Relaxed point defects in Sr3Ga3SbSi2O14 (P321)

Each is one defect in a periodic cell, named by the atoms that it adds and removes. Nearby atoms may have rearranged, and its site needn't be the most stable one. Unless it was free, the lattice is the bulk crystal's, which may come from another functional.

One interstitial N atom (Ga9NO42Sb3Si6Sr9, charge -3), loosely relaxed in r2SCAN:
70
Lattice="8.2861 0 -5.0906 -4.143 7.176 -5.0906 4.143 7.176 5.0906" pbc="T T T"
Ga 5.04 5.484 -7.599
Ga 2.238 7.246 -7.599
Ga 5.163 8.792 -7.599
N 4.148 7.174 -7.287
O 5.645 5.826 -5.742
O 2.231 6.548 -5.744
O 4.565 9.146 -5.742
Sr 6.357 3.219 -5.334
Sr -0.383 7.237 -5.334
Sr 6.466 11.065 -5.333
Sr 2.271 4.09 -5.227
Sr 7.753 7.093 -5.226
Sb 4.147 7.175 -5.196
Sr 2.415 10.339 -5.227
O 6.71 0.769 -4.294
O -2.685 8.161 -4.296
O 8.411 12.597 -4.293
O 4.119 2.571 -4.079
O 0.174 9.501 -4.079
O 8.147 9.452 -4.078
O 3.666 5.743 -3.735
O 5.625 7.473 -3.734
O 3.147 8.305 -3.736
O 0.762 3.471 -3.324
O 9.045 6.097 -3.322
O 4.961 10.706 -3.25
O 2.631 11.958 -3.325
O 6.796 4.702 -3.249
O 0.68 6.116 -3.25
O 9.14 3.468 -3.087
O -1.56 4.703 -3.089
O 4.86 13.353 -3.088
Ga 5.204 5.56 -2.667
Ga 2.219 7.066 -2.668
Ga 5.015 8.898 -2.668
Ga 1.123 1.773 -2.558
Si 0.011 4.753 -2.614
Si 8.311 4.804 -2.614
Ga 10.336 7.258 -2.557
Si 4.117 11.967 -2.615
Ga 0.98 12.493 -2.559
Si 4.217 2.56 -2.478
Si 0.115 9.42 -2.478
Si 8.106 9.543 -2.478
O 5.365 1.56 -1.878
O -1.325 8.925 -1.879
O 8.398 11.036 -1.877
O 2.798 2.071 -1.773
O 4.55 3.976 -1.753
O 1.174 8.424 -1.753
O 9.239 8.559 -1.772
O 6.713 9.124 -1.753
O 0.4 10.893 -1.772
O -0.244 1.565 -1.366
O 11.194 6.176 -1.362
O 1.485 13.775 -1.361
O 2.775 6.264 -1.098
O 5.618 6.442 -1.096
O 4.043 8.817 -1.097
O 0.15 4.691 -1.014
O 8.294 4.955 -1.013
O 3.993 11.877 -1.015
Sr 2.421 3.964 -0.01
Sb 4.145 7.175 -0.02
Sr 7.787 7.284 -0.011
Sr 2.229 10.274 -0.011
O 4.003 5.554 1.115
O 5.621 7.862 1.114
O 2.81 8.108 1.113
Sb 4.145 7.174 4.982

One interstitial N atom (Ga9NO42Sb3Si6Sr9, charge -1), loosely relaxed in r2SCAN:
70
Lattice="8.2861 0 -5.0906 -4.143 7.176 -5.0906 4.143 7.176 5.0906" pbc="T T T"
Ga 5.085 5.302 -7.657
Ga 2.062 7.291 -7.656
Ga 5.183 8.952 -7.683
O 6.787 9.287 -6.785
O 2.785 6.228 -6.352
O 5.564 6.43 -6.296
O 3.985 8.728 -6.328
Sr 2.266 3.967 -5.312
Sr 2.231 10.347 -5.264
Sr 6.402 3.086 -5.197
Sr -0.542 7.252 -5.175
Sr 6.525 11.228 -5.154
Sb 4.097 7.114 -5.144
Sr 7.668 7.18 -5.145
O 3.951 5.446 -4.064
O 7.016 0.979 -3.956
O 4.077 2.336 -4.04
O -2.675 7.802 -3.956
N 2.699 8.044 -3.984
O 8.277 9.514 -4.027
O -0.08 9.578 -3.988
O 8.096 12.761 -3.968
O 5.547 7.696 -3.887
O 3.299 9.236 -3.471
O 0.666 3.389 -3.386
O 8.959 3.423 -3.394
O 6.757 4.827 -3.353
O 9.086 6.04 -3.376
O 2.697 12.049 -3.398
O -1.592 4.703 -3.307
O 0.699 6.004 -3.343
O 4.867 13.416 -3.313
O 5.207 10.874 -3.093
Si -0.065 4.701 -2.703
Si 8.277 4.76 -2.724
Ga 5.113 5.402 -2.651
Si 4.176 12.075 -2.659
Ga 1.959 7.129 -2.555
Ga 10.334 7.17 -2.566
Ga 5.052 9.026 -2.637
Si 4.078 2.406 -2.445
Si 8.227 9.495 -2.427
Si -0.028 9.569 -2.392
O 4.468 3.853 -1.792
O 6.795 9.078 -1.771
O 5.145 1.386 -1.718
O 2.647 2.047 -1.723
O 0.915 8.42 -1.685
O 9.29 8.454 -1.719
O 8.614 10.935 -1.727
O 0.486 10.978 -1.72
O -0.135 1.601 -1.177
O 11.067 6.269 -1.157
O 1.432 13.646 -1.183
O -0.031 4.716 -1.1
O 8.313 4.756 -1.123
O 2.757 6.288 -1.136
O 5.552 6.346 -1.142
O 4.034 12.073 -1.058
O 4.183 8.803 -0.992
Sr 2.341 4.037 -0.098
Sr 7.69 7.177 -0.11
Sr 2.335 10.218 -0.113
Sb 4.145 7.127 0.002
O 3.947 5.528 1.162
O 5.614 7.668 1.232
O 2.888 8.096 1.195
Ga 5.218 5.361 2.489
Ga 5.164 8.912 2.5
Sb 4.139 7.174 5.056

One interstitial N atom (Ga9NO42Sb3Si6Sr9, charge +1, atomic moments summing to 1.5 μB), loosely relaxed in r2SCAN:
70
Lattice="8.2861 0 -5.0906 -4.143 7.176 -5.0906 4.143 7.176 5.0906" pbc="T T T"
Ga 5.208 5.395 -7.667
Ga 5.179 8.896 -7.663
Ga 2.03 7.177 -7.638
O 4.752 3.788 -6.828
O 0.955 8.442 -6.765
O 6.787 9.265 -6.798
O 2.846 6.287 -6.265
O 5.607 6.578 -6.33
O 3.993 8.828 -6.265
Sr 6.474 3.063 -5.155
Sr 7.735 7.227 -5.157
Sr 2.354 4.119 -5.105
Sr -0.583 7.116 -5.124
Sb 4.176 7.202 -5.119
Sb 8.245 14.306 -5.11
Sr 2.157 10.111 -5.003
Sr 6.701 11.104 -5.034
O 6.941 0.899 -3.955
O 4.171 2.457 -3.96
O 4.091 5.576 -3.999
O -2.717 7.787 -3.965
O 5.638 7.887 -3.969
O -0.04 9.534 -3.974
O 8.345 9.536 -3.993
O 2.886 8.081 -3.912
O 8.109 12.741 -3.911
O 8.936 3.306 -3.574
O 9.275 5.974 -3.509
O 0.589 3.396 -3.368
O 6.823 4.917 -3.376
O -1.464 4.994 -3.411
O 0.942 5.966 -3.386
O 4.879 10.632 -3.351
O 4.885 13.252 -3.327
O 2.609 11.879 -3.213
Si 8.381 4.721 -3.065
Si 0.011 4.787 -2.71
Si 4.149 11.935 -2.662
Ga 2.088 7.166 -2.553
Ga 5.241 8.985 -2.553
Ga 5.174 5.4 -2.54
Ga 1.008 12.495 -2.533
Si 4.15 2.417 -2.363
Si -0.026 9.532 -2.376
Si 8.34 9.568 -2.395
O 2.664 2.144 -1.71
O 4.666 3.822 -1.676
O 0.96 8.391 -1.72
O 9.262 8.381 -1.726
O 6.867 9.35 -1.695
O 0.449 10.934 -1.667
N 8.602 4.594 -1.3
O -0.223 1.504 -1.245
O 2.946 6.232 -1.241
O 11.071 6.183 -1.176
O 5.671 6.553 -1.206
O 4.052 8.785 -1.176
O 1.421 13.631 -1.165
O -0.003 4.796 -1.106
O 4.208 11.951 -1.059
O 7.724 4.976 -0.5
Sr 2.461 4.07 -0.101
Sr 2.403 10.288 -0.054
Sb 4.195 7.18 -0.03
Sr 7.737 7.468 0.054
O 4.046 5.569 1.12
O 2.849 8.082 1.098
O 5.613 7.847 1.169
Ga 2.14 7.193 2.524
Ga 5.177 8.967 2.546

One interstitial N atom (Ga9NO42Sb3Si6Sr9, charge +3), loosely relaxed in r2SCAN:
70
Lattice="8.2861 0 -5.0906 -4.143 7.176 -5.0906 4.143 7.176 5.0906" pbc="T T T"
Ga 5.188 5.302 -7.576
Ga 2.038 7.197 -7.626
Ga 5.217 9.001 -7.564
O 4.714 3.707 -6.779
O 0.913 8.423 -6.781
O 6.834 9.375 -6.755
O 5.556 6.652 -6.405
O 2.854 6.247 -6.298
O 3.946 8.837 -6.279
Sr 7.686 7.33 -5.305
Sr 6.37 3.025 -5.052
Sr 2.333 4.089 -5.11
Sb 4.134 7.205 -5.129
Sr 2.194 10.181 -5.092
Sr -0.449 7.134 -5.035
Sb -3.953 7.2 -4.948
Sr 6.745 10.978 -4.817
O 4.078 2.384 -3.957
O 4.099 5.568 -4.021
O 5.607 7.931 -4.017
O -2.575 8.078 -3.99
O 2.785 8.053 -3.98
O 8.385 9.475 -3.957
O -0.003 9.693 -3.974
O 7.036 0.888 -3.945
O 8.163 12.759 -3.925
O 9.219 6.134 -3.793
O 8.966 3.45 -3.424
O 2.63 12.075 -3.369
O 4.977 13.245 -3.387
O 0.565 3.372 -3.331
O -1.492 4.982 -3.348
O 6.78 4.956 -3.274
O 4.843 10.634 -3.27
Si 8.358 4.913 -3.234
O 0.882 5.97 -3.192
Si 4.149 12.001 -2.694
Si -0.036 4.735 -2.617
Ga 5.248 8.979 -2.56
Ga 5.069 5.382 -2.488
Ga 2.076 7.231 -2.512
Si 4.046 2.364 -2.356
Si 8.361 9.456 -2.362
Si 0.01 9.677 -2.379
O 2.563 2.079 -1.682
O 4.55 3.782 -1.687
O 9.281 8.257 -1.724
O 1.01 8.539 -1.731
O 6.877 9.241 -1.684
O 0.447 11.088 -1.668
N 8.98 5.148 -1.483
O 10.083 5.768 -1.253
O 2.945 6.236 -1.23
O 4.065 8.76 -1.21
O 4.15 12.047 -1.092
O -0.11 4.604 -1.014
O 5.623 6.363 -1.034
O 1.492 13.566 -1.029
O 8.453 4.527 -0.556
Sr 2.461 4.054 -0.081
Sr 2.398 10.399 -0.108
Sb 4.147 7.216 -0.012
Sr 7.676 7.365 0.083
O 2.867 8.291 1.018
O 5.587 7.722 1.243
O 3.716 5.839 1.469
Ga 2.186 7.228 2.318
Ga 5.205 5.451 2.531
Ga 5.093 8.922 2.526
O 3.712 8.227 3.657

One interstitial N atom (Ga9NO42Sb3Si6Sr9, charge -2, atomic moments summing to 0.7 μB), loosely relaxed in r2SCAN:
70
Lattice="8.2861 0 -5.0906 -4.143 7.176 -5.0906 4.143 7.176 5.0906" pbc="T T T"
Ga 5.035 5.47 -7.669
Ga 2.226 7.257 -7.669
Ga 5.177 8.798 -7.669
N 4.148 7.175 -7.621
O 5.544 6.028 -5.83
O 2.458 6.536 -5.832
O 4.438 8.955 -5.831
Sr 6.383 3.168 -5.312
Sr -0.443 7.24 -5.311
Sr 6.497 11.115 -5.311
Sr 2.317 4.095 -5.184
Sr 7.728 7.129 -5.183
Sr 2.396 10.299 -5.182
Sb 4.147 7.173 -5.002
O 6.7 0.803 -4.35
O -2.652 8.156 -4.354
O 8.387 12.573 -4.35
O 4.148 2.568 -4.05
O 0.158 9.476 -4.05
O 8.136 9.478 -4.05
O 3.704 5.706 -3.669
O 5.638 7.524 -3.669
O 3.097 8.29 -3.669
O 0.735 3.491 -3.331
O 6.769 4.736 -3.288
O 0.725 6.122 -3.29
O 9.038 6.067 -3.326
O 4.943 10.663 -3.291
O 2.662 11.973 -3.331
O -1.553 4.796 -3.15
O 4.938 13.299 -3.151
O 9.061 3.432 -3.146
Ga 1.118 1.804 -2.575
Si 0.005 4.792 -2.636
Si 8.28 4.781 -2.633
Ga 5.202 5.5 -2.575
Ga 2.168 7.097 -2.574
Ga 10.311 7.24 -2.573
Ga 5.068 8.925 -2.575
Si 4.154 11.953 -2.636
Ga 1.008 12.481 -2.573
Si 4.218 2.532 -2.45
Si 0.09 9.432 -2.45
Si 8.131 9.559 -2.45
O 5.324 1.481 -1.848
O 2.78 2.093 -1.767
O 9.23 8.535 -1.764
O -1.373 8.997 -1.849
O 0.427 10.897 -1.765
O 8.485 11.043 -1.849
O 4.594 3.921 -1.687
O 1.106 8.414 -1.688
O 6.739 9.188 -1.69
O -0.231 1.58 -1.376
O 11.173 6.182 -1.371
O 1.492 13.754 -1.368
O 2.781 6.254 -1.066
O 5.623 6.451 -1.065
O 4.032 8.814 -1.066
O 0.099 4.745 -1.033
O 8.273 4.885 -1.03
O 4.067 11.893 -1.033
Sr 2.401 3.969 -0.004
Sb 4.145 7.173 0.018
Sr 7.793 7.263 -0.004
Sr 2.246 10.288 -0.006
O 4.003 5.543 1.128
O 5.628 7.865 1.127
O 2.802 8.112 1.124
Sb 4.146 7.175 4.937

One interstitial N atom (Ga9NO42Sb3Si6Sr9, atomic moments summing to 0.8 μB), loosely relaxed in r2SCAN:
70
Lattice="8.2861 0 -5.0906 -4.143 7.176 -5.0906 4.143 7.176 5.0906" pbc="T T T"
Ga 5.114 5.31 -7.679
Ga 2.041 7.275 -7.665
Ga 5.151 8.968 -7.691
O 4.512 3.792 -6.787
O 6.767 9.308 -6.824
O 2.767 6.272 -6.314
O 5.565 6.464 -6.317
O 3.971 8.793 -6.29
Sr 2.233 10.517 -5.347
Sr 6.449 3.084 -5.172
Sr 2.3 4.011 -5.236
Sr -0.574 7.22 -5.189
Sb 4.121 7.158 -5.186
Sr 6.529 11.218 -5.171
Sr 7.652 7.184 -5.107
O 4.101 2.349 -4.03
O 3.921 5.558 -4.026
O -2.688 7.812 -3.956
O -0.021 9.526 -4.001
O 8.279 9.534 -3.998
O 8.084 12.758 -3.956
O 7.016 0.968 -3.948
O 5.52 7.814 -3.93
N 2.743 8.002 -3.848
O 3.072 9.223 -3.478
O 0.654 3.364 -3.392
O 8.889 3.424 -3.414
O 6.745 4.898 -3.375
O 0.727 5.963 -3.391
O 9.113 6.04 -3.391
O 2.691 12.022 -3.386
O -1.582 4.714 -3.338
O 4.877 13.372 -3.31
O 5.138 10.805 -3.167
Si -0.064 4.683 -2.72
Si 8.267 4.789 -2.741
Si 4.174 12.035 -2.662
Ga 5.092 5.398 -2.639
Ga 5.169 9.03 -2.577
Ga 1.069 12.501 -2.584
Ga 1.879 7.051 -2.459
Si 4.085 2.392 -2.435
Si -0.032 9.542 -2.404
Si 8.268 9.529 -2.399
O 4.461 3.853 -1.796
O 5.156 1.381 -1.7
O 2.652 2.03 -1.722
O 0.868 8.375 -1.656
O 9.32 8.467 -1.714
O 6.839 9.12 -1.713
O 0.494 10.941 -1.719
O -0.137 1.582 -1.187
O 5.581 6.349 -1.154
O 11.079 6.257 -1.168
O 1.429 13.628 -1.186
O -0.019 4.735 -1.119
O 8.301 4.787 -1.14
O 2.788 6.219 -1.132
O 4.119 8.746 -1.092
O 4.07 12.021 -1.062
Sr 2.336 3.999 -0.068
Sr 7.72 7.198 -0.095
Sr 2.339 10.204 -0.112
Sb 4.164 7.109 -0.01
O 3.987 5.504 1.142
O 5.62 7.701 1.189
O 2.889 8.072 1.157
Ga 2.068 7.178 2.522
Ga 5.171 8.899 2.499
Sb 4.136 7.162 5.059

One interstitial N atom (Ga9NO42Sb3Si6Sr9, charge +2, atomic moments summing to 0.8 μB), loosely relaxed in r2SCAN:
70
Lattice="8.2861 0 -5.0906 -4.143 7.176 -5.0906 4.143 7.176 5.0906" pbc="T T T"
Ga 5.18 5.313 -7.591
Ga 2.046 7.219 -7.598
Ga 5.201 9.04 -7.59
O 4.672 3.739 -6.778
O 6.831 9.337 -6.773
O 0.933 8.45 -6.749
O 2.847 6.239 -6.281
O 5.574 6.573 -6.336
O 3.947 8.788 -6.3
Sr 7.686 7.316 -5.277
Sr 6.399 3.045 -5.087
Sr 2.344 4.064 -5.119
Sr -0.469 7.137 -5.06
Sb 4.136 7.184 -5.118
Sr 2.244 10.216 -5.102
Sb -3.986 7.202 -4.95
Sr 6.673 11.034 -4.908
O 4.107 2.375 -3.953
O 4.066 5.568 -3.985
O 5.597 7.916 -3.997
O -2.591 8.012 -3.95
O 2.794 8.062 -3.976
O 8.331 9.52 -3.971
O 0.003 9.675 -3.982
O 7.012 0.897 -3.943
O 8.136 12.763 -3.922
O 9.244 6.094 -3.841
O 8.937 3.439 -3.456
O 0.566 3.362 -3.371
O -1.504 4.965 -3.368
O 6.802 4.965 -3.305
O 2.634 12.034 -3.324
O 4.949 13.277 -3.304
O 0.877 5.966 -3.237
O 4.875 10.648 -3.24
Si 8.39 4.923 -3.147
Si -0.034 4.726 -2.659
Si 4.152 11.997 -2.658
Ga 5.119 5.375 -2.507
Ga 2.076 7.207 -2.527
Ga 5.244 8.979 -2.55
Si 4.065 2.373 -2.354
Si 8.333 9.491 -2.375
Si 0.01 9.646 -2.386
O 2.577 2.088 -1.687
O 4.563 3.795 -1.689
O 9.29 8.33 -1.747
O 1.002 8.505 -1.735
O 6.868 9.23 -1.673
O 0.45 11.049 -1.664
N 8.919 5.308 -1.488
O 10.176 5.852 -1.28
O 2.919 6.249 -1.211
O 4.059 8.756 -1.196
O -0.088 4.59 -1.063
O 5.623 6.378 -1.054
O 4.138 12.017 -1.053
O 1.453 13.561 -1.041
O 8.442 4.607 -0.503
Sr 2.444 4.077 -0.083
Sr 2.384 10.352 -0.096
Sb 4.155 7.202 -0.004
Sr 7.729 7.307 0.043
O 2.874 8.245 1.065
O 5.612 7.742 1.217
O 3.774 5.786 1.414
Ga 2.141 7.187 2.357
Ga 5.2 5.408 2.534
Ga 5.107 8.92 2.516
O 3.743 8.299 3.691

One interstitial P atom (Ga9O42PSb3Si6Sr9, charge -3), loosely relaxed in r2SCAN:
70
Lattice="8.2861 0 -5.0906 -4.143 7.176 -5.0906 4.143 7.176 5.0906" pbc="T T T"
Ga 5.115 9.015 -7.743
Ga 5.087 5.331 -7.623
Ga 2.237 7.551 -7.495
O 3.602 8.843 -6.775
O 6.636 9.399 -6.742
O 3.11 6.26 -6.44
O 5.833 6.27 -6.264
Sr 2.318 4.157 -5.306
Sr 6.467 3.053 -5.194
Sb 4.393 7.16 -5.153
Sr 7.796 7.095 -5.074
Sr -0.586 7.34 -5.117
Sr 6.45 11.215 -4.987
O 6.875 0.856 -4.132
O 4.137 2.316 -3.99
O 4.045 5.546 -4.011
O -0.181 9.672 -3.967
O 8.211 12.64 -4.035
O -2.748 7.755 -3.914
O 8.128 9.459 -3.924
O 2.57 8.11 -3.846
O 0.667 3.374 -3.452
O 9.121 3.45 -3.524
O 0.793 5.978 -3.391
O 9.156 5.981 -3.397
O -1.541 4.775 -3.279
P 3.613 9.356 -3.308
O 2.812 12.177 -3.31
O 6.839 4.463 -3.184
O 6.242 7.044 -3.24
O 4.908 13.633 -3.041
O 5.367 11.096 -2.802
Si -0.008 4.703 -2.74
Si 8.399 4.686 -2.731
Ga 5.315 5.453 -2.627
Ga 1.851 7.17 -2.457
Si 4.266 12.233 -2.458
Si 4.076 2.449 -2.404
Si -0.171 9.636 -2.372
Ga 5.423 8.412 -2.317
Si 8.265 9.444 -2.327
O 2.938 9.7 -1.96
O 4.384 3.939 -1.847
O 2.637 2.107 -1.673
O 0.617 8.346 -1.731
O 9.335 8.357 -1.748
O 8.737 10.891 -1.717
O 0.401 11.025 -1.723
O 5.117 1.492 -1.566
O 6.903 9.13 -1.464
O -0.147 1.533 -1.229
O 11.083 6.195 -1.192
O 0.099 4.675 -1.141
O 8.505 4.703 -1.129
O 2.743 6.359 -1.132
O 1.461 13.621 -1.145
O 4.065 12.266 -0.863
O 5.701 5.922 -0.817
Sr 6.381 3.478 -0.382
Sr 2.443 4.166 -0.122
Sb 4.285 7.251 -0.083
Sr 7.841 7.133 0.041
Sr 2.108 10.38 0.047
O 2.854 8.191 1.103
O 3.899 5.743 1.253
O 5.712 7.683 1.319
Ga 2.183 7.122 2.435
Ga 5.257 5.402 2.471
Ga 5.2 8.948 2.512
Sb 4.114 7.105 5.034

One interstitial P atom (Ga9O42PSb3Si6Sr9, charge -1), loosely relaxed in r2SCAN:
70
Lattice="8.2861 0 -5.0906 -4.143 7.176 -5.0906 4.143 7.176 5.0906" pbc="T T T"
Ga 5.125 5.341 -7.695
Ga 2.027 7.396 -7.637
Ga 5.279 8.789 -7.635
O 4.67 3.857 -6.658
O 3.729 8.74 -6.607
O 5.465 6.681 -6.52
O 2.684 6.231 -6.354
Sb 3.933 7.262 -5.26
Sr 2.214 10.449 -5.332
Sr -0.519 7.289 -5.204
Sr 6.582 11.136 -5.158
Sr 6.491 3.053 -5.08
Sr 2.328 4.14 -5.076
O 2.498 8.17 -4.227
O 6.873 0.84 -4.097
O -2.692 7.825 -4.063
P 5.831 8.172 -4.115
O -0.038 9.686 -4.074
O 4.06 2.486 -4.002
O 8.135 12.708 -4.024
O 8.381 9.694 -3.856
O 3.766 5.813 -3.801
O 6.459 6.76 -3.661
O 0.674 3.431 -3.352
O 2.599 12.038 -3.363
O 9.131 3.353 -3.259
O -1.547 4.803 -3.339
O 9.08 5.906 -3.341
O 0.727 6.062 -3.285
O 4.968 10.899 -3.166
O 4.704 13.536 -3.14
O 6.765 4.355 -2.976
Si -0.052 4.743 -2.693
Ga 5.259 5.484 -2.663
Ga 2.147 7.166 -2.735
Si 8.348 4.624 -2.586
Si 4.062 12.136 -2.6
Ga 10.25 7.139 -2.539
Si 0.046 9.607 -2.484
Si 4.061 2.538 -2.407
Ga 5.151 9.234 -2.317
Si 8.31 9.621 -2.265
O 1.149 8.569 -1.872
O 4.376 4.003 -1.763
O -1.36 9.153 -1.771
O 5.137 1.517 -1.711
O 2.641 2.095 -1.701
O 0.421 11.02 -1.729
O 9.237 8.42 -1.631
O 6.857 9.383 -1.523
O 11.138 6.198 -1.255
O -0.185 1.588 -1.203
O 1.447 13.693 -1.24
O -0.058 4.7 -1.085
O 2.616 6.402 -1.117
O 5.487 6.494 -1.121
O 8.439 4.771 -0.985
O 3.992 8.91 -0.972
O 3.991 12.044 -0.999
Sr -0.079 7.09 -0.289
Sr 2.242 10.332 -0.052
Sr 2.336 4.053 -0.046
Sb 4.041 7.191 0.005
Sr 7.646 7.233 -0.032
O 3.908 5.575 1.124
O 5.51 7.781 1.198
O 2.69 8.08 1.154
Ga 5.116 5.4 2.486
Ga 5.169 8.957 2.543
Sb 4.124 7.139 5.011

One interstitial P atom (Ga9O42PSb3Si6Sr9, charge +1), loosely relaxed in r2SCAN:
70
Lattice="8.2861 0 -5.0906 -4.143 7.176 -5.0906 4.143 7.176 5.0906" pbc="T T T"
Ga 5.098 5.3 -7.694
Ga 5.231 8.937 -7.655
Ga 2.082 7.285 -7.649
O 4.522 3.781 -6.779
O 1.055 8.541 -6.761
O 6.859 9.253 -6.799
O 2.912 6.164 -6.467
O 5.621 6.458 -6.412
O 4.083 8.756 -6.229
Sr 7.872 7.136 -5.317
Sr 6.462 3.092 -5.167
Sr 2.249 3.973 -5.232
Sb 4.166 7.048 -5.231
Sr 2.293 10.245 -5.161
Sr -0.575 7.317 -5.095
Sr 6.47 11.206 -5.126
O 2.715 7.921 -4.204
O 5.799 7.433 -4.146
O 8.223 12.657 -4.103
O 7.015 0.936 -3.965
O 4.125 2.39 -3.956
O 3.902 5.506 -4.003
O -2.699 7.816 -3.96
O 8.22 9.506 -3.956
O -0.011 9.646 -4.02
O 2.637 12.229 -3.432
O 4.973 13.338 -3.351
O 0.796 3.445 -3.267
O 9.016 3.441 -3.298
O 0.691 6.053 -3.293
O 9.011 6.054 -3.309
O -1.53 4.678 -3.219
O 6.734 4.706 -3.241
O 4.858 10.793 -2.944
Ga 2.004 7.183 -2.694
Si -0.007 4.719 -2.631
Si 8.264 4.744 -2.641
Ga 5.098 5.305 -2.635
Ga 5.609 8.2 -2.564
Si 4.049 12.238 -2.602
Ga 1.095 1.771 -2.507
Ga 10.307 7.157 -2.546
Si 4.133 2.417 -2.362
Si 8.315 9.515 -2.361
Si 0.005 9.617 -2.425
P 3.86 9.558 -2.338
O 1.031 8.504 -1.786
O 9.346 8.462 -1.655
O 0.427 11.049 -1.74
O 2.709 2.046 -1.642
O 4.523 3.859 -1.649
O 6.898 9.089 -1.645
O 5.471 6.707 -1.372
O 1.437 13.761 -1.267
O -0.156 1.601 -1.19
O 11.102 6.226 -1.196
O 2.835 6.46 -1.225
O 0.047 4.75 -1.026
O 8.274 4.768 -1.032
O 3.977 12.26 -1.016
O 4.138 9.26 -0.714
Sr 2.346 4.081 -0.061
Sr 7.755 7.205 -0.019
Sb 4.072 7.296 0.048
Sr 2.076 10.389 0.034
O 3.965 5.637 1.08
O 2.716 8.13 1.149
O 5.587 7.831 1.153
Ga 5.135 5.421 2.49
Sb 4.14 7.167 5.037

One interstitial P atom (Ga9O42PSb3Si6Sr9, charge +3), loosely relaxed in r2SCAN:
70
Lattice="8.2861 0 -5.0906 -4.143 7.176 -5.0906 4.143 7.176 5.0906" pbc="T T T"
Ga 2.064 7.248 -7.702
Ga 5.003 9.074 -7.677
Ga 4.321 5.256 -7.386
O 6.693 9.398 -6.883
O 1.025 8.466 -6.822
O 4.722 3.661 -6.714
O 5.572 6.414 -6.502
O 2.976 6.188 -6.404
O 3.958 8.744 -6.225
Sr -0.334 7.206 -5.257
Sr 6.421 11.191 -5.166
Sr 6.578 3.114 -5.084
Sr 2.323 10.359 -5.065
Sr 2.297 3.934 -4.966
Sb 4.083 7.253 -5
Sr 7.883 7.246 -4.917
O 4.098 5.56 -4.07
O 4.264 2.376 -4.024
O 5.59 7.897 -3.975
O 2.695 8.082 -3.967
O -0.02 9.534 -4.002
O 8.183 12.601 -4.048
O 8.258 9.554 -3.933
O 7.35 0.922 -3.772
O -2.522 7.587 -3.646
O 8.753 3.39 -3.517
O 6.838 5.126 -3.456
O 0.357 3.364 -3.354
O 1.097 5.875 -3.402
O 9.325 5.887 -3.41
O 4.74 10.583 -3.378
O 2.719 12.218 -3.364
O 5.137 13.168 -3.414
O -1.445 5.33 -3.262
Si 8.288 4.796 -2.763
Si 0.116 4.805 -2.659
Si 4.209 11.98 -2.703
Ga 5.219 5.437 -2.583
Ga 1.079 12.549 -2.559
Ga 1.051 1.805 -2.538
P -1.618 6.778 -2.545
Ga 2.016 7.244 -2.468
Ga 5.186 8.987 -2.512
Si 4.205 2.452 -2.433
Si -0.056 9.589 -2.401
Si 8.271 9.466 -2.338
O 2.707 2.244 -1.788
O 4.754 3.843 -1.756
O 9.197 8.28 -1.709
O 6.789 9.323 -1.654
O 0.481 10.995 -1.733
O 0.915 8.481 -1.646
O 8.273 4.716 -1.169
O 11.131 6.247 -1.161
O 2.854 6.279 -1.171
O 5.583 6.624 -1.244
O 3.918 8.815 -1.202
O 0.05 4.829 -1.077
O 4.253 12.022 -1.102
O 1.555 13.625 -1.11
O 0.027 1.566 -1.033
Sr 2.422 4.117 0.003
Sr 7.701 7.134 -0.009
Sb 4.145 7.239 -0.02
Sr 2.264 10.318 0.017
Sb 0.046 14.228 -0.049
O 4.065 5.642 1.148
O 5.61 7.946 1.115
O 2.832 8.131 1.17
Ga 2.108 7.143 2.518

One interstitial P atom (Ga9O42PSb3Si6Sr9, charge +5), loosely relaxed in r2SCAN:
70
Lattice="8.2861 0 -5.0906 -4.143 7.176 -5.0906 4.143 7.176 5.0906" pbc="T T T"
O 4.281 5.819 -8.623
O 2.906 7.736 -8.622
O 5.255 7.969 -8.623
P 4.149 7.175 -7.616
Ga 5.789 5.006 -7.456
Ga 1.45 6.838 -7.46
Ga 5.201 9.682 -7.455
O 4.74 3.741 -6.697
O 0.873 8.376 -6.699
O 6.822 9.409 -6.699
O 3.047 6.39 -6.528
O 5.377 6.614 -6.526
O 4.017 8.52 -6.526
Sr 2.443 3.986 -5.15
Sr 7.757 7.293 -5.151
Sr 2.238 10.244 -5.151
Sr 6.43 2.944 -4.94
Sb 4.146 7.175 -4.927
Sr -0.655 7.311 -4.941
Sr 6.668 11.264 -4.939
O 4.107 2.282 -3.953
O 4.003 5.532 -3.963
O 5.64 7.876 -3.966
O 2.791 8.118 -3.965
O 8.404 9.586 -3.951
O -0.07 9.655 -3.951
O 8.827 3.505 -3.835
O -1.374 4.957 -3.836
O 4.986 13.063 -3.837
O 6.73 4.959 -3.361
O 0.935 6.043 -3.357
O 4.774 10.522 -3.356
O 0.764 3.429 -3.335
O 9.076 6.122 -3.33
O 2.593 11.973 -3.331
Si 0.003 4.792 -2.916
Si 8.278 4.779 -2.915
Si 4.155 11.954 -2.914
Ga 5.135 5.309 -2.499
Ga 2.037 7.249 -2.499
Ga 5.265 8.963 -2.499
Si 4.044 2.316 -2.356
Si 8.403 9.516 -2.355
Si -0.011 9.691 -2.355
O 2.594 2.055 -1.654
O 4.581 3.736 -1.711
O 0.95 8.515 -1.71
O 6.906 9.268 -1.71
O 0.488 11.076 -1.65
O 9.356 8.394 -1.65
O 8.571 4.144 -1.429
O -0.694 4.854 -1.429
O 4.559 12.526 -1.429
O -0.142 1.625 -1.069
O 11.095 6.235 -1.068
O 2.766 6.345 -1.1
O 5.553 6.391 -1.1
O 4.118 8.781 -1.101
O 1.486 13.661 -1.068
Sr 2.503 4.069 -0.132
Sr 7.654 7.303 -0.131
Sr 2.28 10.148 -0.13
Sb 4.147 7.173 0.06
O 3.832 5.646 1.292
O 5.625 7.664 1.292
O 2.983 8.208 1.294
Ga 5.178 5.445 2.532
Ga 2.132 7.146 2.533
Ga 5.125 8.932 2.529
Sb 4.147 7.175 5.018
